Relaxed crystal structures

Li2MnSnO4 (I-4m2), relaxed in r2SCAN+U:
{"group": "I-4m2", "cell": {"a": 4.203, "c": 9.453}, "sites": [["Li", "2a", 0, 0, 0], ["Li", "2c", 0, 0.5, 0.25], ["Mn", "2b", 0, 0, 0.5], ["Sn", "2d", 0, 0.5, 0.75], ["O", "4e", 0, 0, 0.2548], ["O", "4f", 0, 0.5, 0.5362]]}

La2MnGaO6 (C2/m), relaxed in r2SCAN+U:
{"group": "C2/m", "cell": {"a": 9.66, "b": 5.44, "c": 5.501, "beta": 123.41}, "sites": [["La", "4i", 0.2524, 0, 0.7605], ["Mn", "2a", 0, 0, 0], ["Ga", "2d", 0, 0.5, 0.5], ["O", "4i", 0.2657, 0, 0.3451], ["O", "8j", 0.0442, 0.2468, 0.7994]]}

La2MnAlO6 (C2/m), relaxed in r2SCAN+U:
{"group": "C2/m", "cell": {"a": 9.588, "b": 5.366, "c": 5.408, "beta": 123.53}, "sites": [["La", "4i", 0.2514, 0, 0.7566], ["Mn", "2a", 0, 0, 0], ["Al", "2d", 0, 0.5, 0.5], ["O", "4i", 0.2696, 0, 0.3365], ["O", "8j", 0.0358, 0.2506, 0.7854]]}

AgMn(CO3)2 (P-1), relaxed in r2SCAN+U:
{"group": "P-1", "cell": {"a": 6.075, "b": 6.208, "c": 6.12, "alpha": 46.24, "beta": 45.08, "gamma": 46.94}, "sites": [["Mn", "1a", 0, 0, 0], ["Ag", "1h", 0.5, 0.5, 0.5], ["C", "2i", 0.2712, 0.2504, 0.2679], ["O", "2i", 0.5551, 0.0055, 0.2345], ["O", "2i", 0.2336, 0.5185, 1.0215], ["O", "2i", 1.0155, 0.2091, 0.5634]]}

NiMn(CO3)2 (R-3), relaxed in r2SCAN+U:
{"group": "R-3", "cell": {"a": 4.693, "c": 15.195}, "sites": [["Mn", "3a", 0, 0, 0], ["Ni", "3b", 0, 0, 0.5], ["C", "6c", 0, 0, 0.2458], ["O", "18f", 0.2678, 0.9883, 0.2466]]}

CuMn(CO3)2 (P21/c), relaxed in r2SCAN+U:
{"group": "P2_1/c", "cell": {"a": 7.337, "b": 4.604, "c": 6.012, "beta": 103.33}, "sites": [["Cu", "2a", 0, 0, 0], ["Mn", "2b", 0.5, 0, 0], ["C", "4e", 0.7595, 0.0058, 0.4851], ["O", "4e", 0.7638, 0.7245, 0.4898], ["O", "4e", 0.6159, 0.1308, 0.3573], ["O", "4e", 0.8914, 0.1523, 0.61]]}

CuMn(CO3)2 (P-1), relaxed in r2SCAN+U:
{"group": "P-1", "cell": {"a": 4.65, "b": 5.777, "c": 7.563, "alpha": 104.82, "beta": 91.89, "gamma": 90.57}, "sites": [["Cu", "1a", 0, 0, 0], ["Cu", "1b", 0, 0, 0.5], ["Mn", "1e", 0.5, 0.5, 0], ["Mn", "1h", 0.5, 0.5, 0.5], ["C", "2i", 0.0016, 0.5263, 0.2587], ["C", "2i", 0.4812, 0.9944, 0.7625], ["O", "2i", 0.1308, 0.3377, 0.6046], ["O", "2i", 0.1426, 0.6143, 0.8708], ["O", "2i", 0.2453, 0.0219, 0.2257], ["O", "2i", 0.2771, 0.5338, 0.258], ["O", "2i", 0.3417, 0.1296, 0.8932], ["O", "2i", 0.3461, 0.874, 0.615]]}
